Relaxed point defects in Ba2TaRuO6 (Fm-3m)

Each is one defect in a periodic cell, named by the atoms that it adds and removes. Nearby atoms may have rearranged, and its site needn't be the most stable one. Unless it was free, the lattice is the bulk crystal's, which may come from another functional.

One O vacancy (Ba12O35Ru6Ta6, net moment 6 μB), relaxed in r2SCAN:
59
Lattice="8.1081 4.0541 -4.0541 4.0541 -8.1081 -4.0541 -8.1081 4.0541 -4.0541" pbc="T T T"
O 4.112 -0.005 -10.111
Ba 2.022 2.009 -10.129
O -0.096 -2.098 -8.119
O 8.086 -2.052 -8.106
O 4.074 -1.983 -8.107
O -2.091 0.019 -8.096
Ru -0.024 -0.018 -8.109
O 2.078 -0.03 -8.121
Ta 4.057 -0.004 -8.096
O 6.057 0.001 -8.083
Ru 8.087 0 -8.11
O 0.003 2.047 -8.101
O 4.065 1.975 -8.104
Ta 0.003 4.041 -8.104
O 2.003 4.028 -8.11
Ru 4.033 4.056 -8.108
O 0.058 6.057 -8.103
O -0.103 -4.043 -6.178
O 8.09 -4.065 -6.111
Ba 2.042 -1.988 -6.056
Ba 6.078 -2.016 -6.066
O -4.072 -0.001 -6.106
O 4.057 -0.007 -6.101
Ba -2.012 2.001 -6.12
Ba 2.024 2.012 -6.092
Ba 6.076 2.021 -6.063
O 0.02 4.053 -6.125
O 4.032 4.052 -6.056
Ba -1.997 6.128 -6.128
O 4.045 -4.053 -6.034
Ba -2.043 -1.991 -6.036
O -0.027 -0.012 -6.049
O 8.119 -0.005 -6.029
O -4.15 4.065 -6.01
Ba 2.025 6.043 -6.043
O 4.079 -6.056 -4.053
O 2.042 -4.066 -4.068
Ta 4.05 -4.056 -4.062
O -0.018 -2.002 -4.053
Ta -0.004 0.008 -4.052
O 1.963 -0.012 -4.073
O -0.009 1.98 -4.055
O -4.157 2.124 -4.065
Ta -3.887 4.058 -4.058
O -2.04 4.062 -4.062
Ru 0.031 4.057 -4.057
O 2.056 4.056 -4.056
Ta 4.04 4.051 -4.051
O 5.987 4.068 -4.068
O 4.027 -2.059 -4.042
O -2.012 0.014 -4.042
Ru 4.03 0.001 -4.036
O 6.132 0.013 -4.024
O 4.035 2.057 -4.043
Ru -8.037 4.05 -4.05
Ba 2.011 -2.072 -2.063
O 0.025 -0.001 -2.053
Ba 2.01 2.067 -2.067
Ba -2.018 1.984 -1.984
